Relaxed structures from a DFT study of interstitial O in a stack of amorphous Al2O3 between Mo(110) electrodes

They can include metastable forms and reference structures, such as a clean host or a free molecule. Learned potentials proposed many of the starting structures, and made any amorphous part.

A periodic cell (Al66Mo80O100), relaxed in r2SCAN:
246
Lattice="10.3305 0 0 -0.961 10.8722 0 0.2817 -0.5914 27.2371" pbc="T T T"
Mo 1.261 0.725 0.02
Mo 8.745 4.184 0.024
Mo 0.827 6.141 0.039
Mo 3.197 8.19 0
Mo 5.472 10.555 0.042
Mo 8.942 1.413 0.054
Mo 3.648 2.805 0.059
Mo 6.112 4.957 0.087
Mo 8.555 6.851 0.052
Mo 2.49 1.811 2.15
Mo 7.033 8.635 2.121
Mo 4.382 9.32 2.143
Mo 1.773 9.958 2.136
Mo 7.784 0.489 2.185
Mo 5.108 1.172 2.177
Mo -0.129 2.496 2.192
Mo 7.528 3.166 2.194
Mo 4.891 3.878 2.163
Mo 2.269 4.524 2.169
Mo -0.343 5.162 2.179
Mo 7.306 5.931 2.199
Mo 4.638 6.588 2.191
Mo 2.003 7.219 2.168
Mo -0.625 7.915 2.191
Mo -0.854 10.637 2.189
Mo 3.929 0.127 4.387
Mo 1.308 0.763 4.415
Mo 8.982 1.466 4.415
Mo 6.338 2.161 4.402
Mo 3.686 2.833 4.407
Mo 1.062 3.477 4.383
Mo 8.743 4.187 4.41
Mo 6.096 4.87 4.414
Mo 3.455 5.535 4.398
Mo 0.819 6.216 4.389
Mo 8.492 6.915 4.365
Mo 5.84 7.606 4.399
Mo 3.204 8.28 4.4
Mo 0.585 8.933 4.406
Mo 8.252 9.634 4.419
Mo 5.613 10.313 4.385
Mo 5.155 1.116 6.607
Mo -0.121 2.497 6.627
Mo 7.579 3.188 6.642
Mo 2.271 4.556 6.624
Mo -0.357 5.178 6.561
Mo 7.282 5.87 6.601
Mo 4.662 6.616 6.603
Mo 2.01 7.238 6.637
Mo -0.607 7.912 6.613
Mo 7.038 8.632 6.609
Mo 4.399 9.3 6.622
Mo -0.86 10.649 6.623
Mo 7.788 0.462 6.663
Mo 2.507 1.823 6.664
Mo 4.915 3.843 6.682
Mo 1.776 9.943 6.659
Mo 8.538 6.847 8.628
Mo 3.374 5.457 8.732
Mo 5.797 7.558 8.701
Mo 3.939 0.09 8.794
Mo 9.169 1.439 8.82
Mo 3.733 2.776 8.796
Mo 8.784 4.225 8.848
Mo 0.53 8.973 8.793
Mo 5.647 10.374 8.824
Mo 1.393 0.729 8.883
Mo 6.31 2.091 8.904
Mo 0.961 3.613 8.865
Mo 5.989 4.944 8.872
Mo 0.7 6.269 8.912
Mo 3.185 8.119 8.858
Mo 8.324 9.611 8.91
O 7.177 3.716 9.989
O 2.698 4.047 10.216
O 9.8 3.045 10.287
O 1.337 7.676 10.415
O 4.321 7.805 10.782
O 4.043 -0.186 11.009
O 1.233 1.011 10.987
Al 8.305 7.722 11.029
O 5.855 10.1 10.984
Al 7.933 0.602 11.076
Al -0.806 10.439 11.122
Al 5.009 1.45 11.175
O 5.497 4.991 11.222
Al 4.315 9.467 11.411
Al 5.309 6.634 11.643
Al 6.914 4.013 11.747
O 3.467 2.006 11.879
O 7.966 2.228 11.933
Al 2.588 3.483 11.88
Al 2.571 0.374 11.981
O 8.523 4.741 12.149
O 6.937 7.253 12.05
Al 0.805 8.012 12.095
O 0.549 9.73 12.145
Al 9.563 3.231 12.186
O 9.18 -0.04 12.313
O 9.515 7.325 12.391
O 0.954 3.674 12.544
O 5.83 1.102 12.798
O 3.859 9.496 13.097
O 6.282 3.555 13.396
O 3.245 4.166 13.404
Al 8.944 5.905 13.383
O 4.865 6.988 13.362
Al 7.371 2.111 13.641
O 1.809 7.576 13.553
O 2.923 0.345 13.767
Al 6.586 7.43 13.806
Al 3.536 8.024 13.919
Al 4.729 0.357 13.956
O 9.024 2.921 14.011
Al 7.929 10.399 13.986
Al 1.567 4.32 14.198
O 7.015 8.987 14.241
Al 4.752 3.729 14.271
O 0.088 5.562 14.292
O 7.587 6.15 14.528
O 7.749 0.727 14.719
O 10.423 -0.274 14.932
Al 1.866 -0.078 15.105
O 4.554 2.162 15.118
Al 1.119 6.783 15.059
O 1.013 3.121 15.304
O 5.142 5.09 15.361
O 2.361 5.581 15.376
O 4.375 10.473 15.398
Al 9.551 3.29 15.7
O 3.778 7.864 15.651
O 1.673 9.394 15.889
Al 6.925 -0.075 16.141
Al 6.8 5.362 16.143
Al 3.893 6.123 16.062
O 2.056 1.163 16.333
O 7.886 3.86 16.253
Al 9.849 -0.019 16.624
Al 3.731 1.643 16.599
O 0.432 7.107 16.666
Al 3.509 9.478 16.664
O 7.44 9.902 16.714
O 9.731 1.757 16.899
O 6.688 6.902 17.042
Al 1.365 2.733 17.11
O 0.199 4.178 17.25
O 6.776 1.267 17.306
Al 0.843 8.691 17.387
O 4.23 0.303 17.59
Al 6.979 2.987 17.647
Al 6.699 8.529 17.648
O 5.185 9.549 17.58
O -0.297 10.026 17.6
O 3.155 2.942 17.698
O 5.987 4.411 17.704
O 3.997 6.192 17.76
Al 0.373 5.758 17.918
O 2.598 8.684 18.102
Al 5.709 0.337 18.655
Al 9.513 1.943 18.69
O 8.269 3.169 18.92
Al 5.29 5.548 18.876
O 1.71 6.208 19.004
Al 3.236 7.204 19.007
O 0.847 2.357 19.075
O 9.367 0.287 19.201
O 9.483 5.97 19.154
O 0.346 8.443 19.192
O 5.545 2.172 19.277
Al 3.967 2.968 19.282
O 7.335 8.574 19.32
Al -0.566 9.957 19.449
Al 2.194 9.672 19.648
Al 8.367 4.774 19.696
O 4.935 7.183 19.757
O 3.958 4.624 19.866
O 1.871 -0.051 20.039
O 3.749 10.312 19.96
O 6.922 0.303 20.062
O 6.695 5.272 20.079
Al 0.803 7.06 20.319
Al 7.39 10.149 20.38
Al 1.566 1.626 20.517
Al 6.435 7.637 20.641
O 2.347 8.178 20.598
O 3.232 2.138 20.697
Al 6.498 1.89 20.903
O 9.029 9.847 21.158
O 9.117 4.598 21.343
Al 3.215 5.043 21.436
Al 4.732 10.096 21.409
O 8.101 2.058 21.501
O 6.277 9.193 21.478
O 5.626 3.311 21.644
O -0.36 7.477 21.627
O 1.907 6.153 21.683
Al 6.164 4.998 21.927
O 0.562 2.051 21.964
O 7.276 6.634 21.969
Al 9.342 3.002 22.118
O 5.399 0.869 22.171
O 4.599 5.871 22.153
Al 8.984 6.166 22.151
Al 4.183 2.438 22.265
Al 2.634 7.733 22.372
O 3.897 8.974 22.508
O 2.924 3.747 22.591
Al -0.466 9.082 22.586
O 1.371 -0.275 23.428
O 1.217 8.315 23.495
O 8.39 8.884 23.645
Al 0.67 1.325 23.659
O 9.262 3.502 23.802
O 6.164 4.743 23.775
O 8.927 6.157 23.893
O 4.37 2.186 24.036
Al 4.777 5.995 23.966
O 5.847 7.427 24.024
O 5.747 10.246 23.992
Al 5.485 0.725 24.085
O 9.285 0.954 24.054
O 3.318 7.151 24.082
Al 7.593 7.327 24.147
Al 4.609 8.792 24.204
Al 7.479 10.287 24.242
Al 2.37 3.942 24.291
O 1.163 5.303 24.453
O 6.718 1.978 24.705
O 1.47 2.486 24.717
Al 1.503 9.822 24.712
O 3.306 10.257 24.7
Al 5.476 3.433 24.86
O 3.902 4.674 24.911
Al 9.74 4.885 24.907
Al 1.662 7.027 24.881
Al 8.461 2.361 24.97
O 7.755 7.432 25.945
O 4.928 8.474 26.028
O 7.516 10.149 25.997
Mo 1.288 2.799 27.047
Mo 4.163 -0.366 27.081
Mo 3.763 4.988 27.116
Mo 0.874 8.383 27.14
Mo 6.57 1.702 27.16
Mo 6.098 7.038 27.196
Mo 8.602 8.941 27.222
